Relaxed crystal structures

MgAl2O4 (Fd-3m), relaxed in PBEsol:
{"group": "Fd-3m", "origin": 2, "cell": {"a": 8.106}, "sites": [["Mg", "8a", 0.125, 0.125, 0.125], ["Al", "16d", 0.5, 0.5, 0.5], ["O", "32e", 0.2635, 0.2635, 0.2635]]}

LiAlO2 (Fd-3m), relaxed in r2SCAN:
{"group": "Fd-3m", "origin": 2, "cell": {"a": 7.966}, "sites": [["Li", "16c", 0, 0, 0], ["Al", "16d", 0.5, 0.5, 0.5], ["O", "32e", 0.2603, 0.2603, 0.2603]]}

BeScAlO4 (Pnma), relaxed in r2SCAN:
{"group": "Pnma", "cell": {"a": 10.055, "b": 5.737, "c": 4.555}, "sites": [["Al", "4a", 0, 0, 0], ["Sc", "4c", 0.275, 0.25, 0.9876], ["Be", "4c", 0.0832, 0.25, 0.4212], ["O", "4c", 0.0794, 0.25, 0.7687], ["O", "4c", 0.4377, 0.25, 0.2658], ["O", "8d", 0.1512, 0.0247, 0.2509]]}

LuBeAlO4 (Pnma), relaxed in r2SCAN:
{"group": "Pnma", "cell": {"a": 10.393, "b": 5.899, "c": 4.615}, "sites": [["Al", "4a", 0, 0, 0], ["Lu", "4c", 0.2765, 0.25, 0.9795], ["Be", "4c", 0.078, 0.25, 0.4137], ["O", "4c", 0.0753, 0.25, 0.7586], ["O", "4c", 0.4381, 0.25, 0.2781], ["O", "8d", 0.1444, 0.0306, 0.2462]]}

Al2O3 (R-3c), relaxed in PBEsol:
{"group": "R-3c", "cell": {"a": 4.774, "c": 13.015}, "sites": [["Al", "12c", 0, 0, 0.3521], ["O", "18e", 0.3058, 0, 0.25]]}

BeAl2O4 (Fd-3m), relaxed in PBEsol:
{"group": "Fd-3m", "origin": 2, "cell": {"a": 7.706}, "sites": [["Be", "8a", 0.125, 0.125, 0.125], ["Al", "16d", 0.5, 0.5, 0.5], ["O", "32e", 0.2542, 0.2542, 0.2542]]}
